Relaxed structures: In0.5625Al0.0625Ga0.375As/In0.4375Al0.5625As on InP(001)

Each layer is strained to the substrate's lattice, and an alloy is one quasirandom cell.

A superlattice of the two layers (Al16As48Ga7In25), relaxed in r2SCAN:
96
Lattice="8.3226 0 0 0 8.3226 0 0 0 35.1104" pbc="T T T"
In 8.28 0 0.726
Al 4.196 4.161 0.724
In 8.287 4.168 0.666
In 4.194 8.318 0.787
As 2.164 4.161 2.086
As 6.159 4.098 2.207
As 2.058 8.315 2.271
As 6.256 0.079 2.389
In 2.086 2.143 3.741
Ga 6.234 2.15 3.721
In 2.087 6.172 3.753
In 6.235 6.187 3.792
As 4.271 2.182 5.203
As 8.211 2.191 5.192
As 0.009 6.135 5.333
As 4.151 6.141 5.347
In 4.197 0.042 6.72
In 8.283 0.042 6.724
Ga 4.197 4.117 6.719
Ga 8.286 4.119 6.715
As 2.079 4.051 8.032
As 6.244 4.154 8.142
As 2.087 0.104 8.233
As 6.231 8.316 8.341
Ga 2.09 2.138 9.571
Ga 6.234 2.13 9.588
In 2.095 6.181 9.594
Ga 6.234 6.181 9.606
As 0.004 2.117 10.907
As 4.159 2.205 10.955
As 8.218 6.217 11.031
As 4.273 6.121 11.081
In 4.194 0.045 12.45
In 8.279 0.05 12.509
Al 4.197 4.117 12.504
In 8.286 4.12 12.575
As 2.21 4.154 13.932
As 2.101 0 13.987
As 6.207 0.126 14.104
As 6.109 4.029 14.05
In 2.146 2.09 15.537
In 2.158 6.225 15.526
In 6.179 6.228 15.489
Ga 6.175 2.088 15.574
As 8.233 2.099 16.913
As 8.313 6.221 16.957
As 4.249 2.069 17.14
As 4.19 6.252 17.184
Al 4.196 0 18.534
In 8.285 0.005 18.478
Al 4.194 4.16 18.492
In 8.283 4.152 18.516
As 2.19 4.232 19.896
As 2.165 8.252 19.921
As 6.155 0.007 20.034
As 6.122 4.157 20.01
Al 2.126 6.227 21.324
In 2.131 2.094 21.407
Al 6.196 2.096 21.379
Al 6.199 6.229 21.358
As 0.006 6.143 22.633
As 8.209 2.179 22.773
As 4.157 6.244 22.765
As 4.284 2.08 22.91
Al 4.188 4.2 24.178
Al 8.288 4.202 24.164
Al 4.191 8.286 24.18
In 8.284 8.282 24.175
As 2.084 4.166 25.464
As 2.186 0.002 25.556
As 6.229 4.279 25.578
As 6.125 8.214 25.672
In 2.142 2.108 27.09
In 6.19 2.107 27.089
In 2.139 6.221 27.09
Al 6.195 6.224 27.089
As 8.22 6.249 28.445
As 0.005 2.075 28.57
As 4.279 6.221 28.641
As 4.165 2.097 28.765
Al 4.193 8.283 30.041
Al 4.194 4.198 30.072
In 8.285 4.204 30.054
In 8.285 8.28 30.082
As 2.176 4.292 31.459
As 2.2 8.193 31.47
As 6.14 4.168 31.573
As 6.112 8.316 31.582
In 2.142 2.087 32.879
Al 6.184 2.087 32.916
Al 6.191 6.235 32.932
Al 2.141 6.235 32.95
As 8.231 2.065 34.242
As 8.314 6.263 34.202
As 4.259 2.163 34.423
As 4.183 6.158 34.38
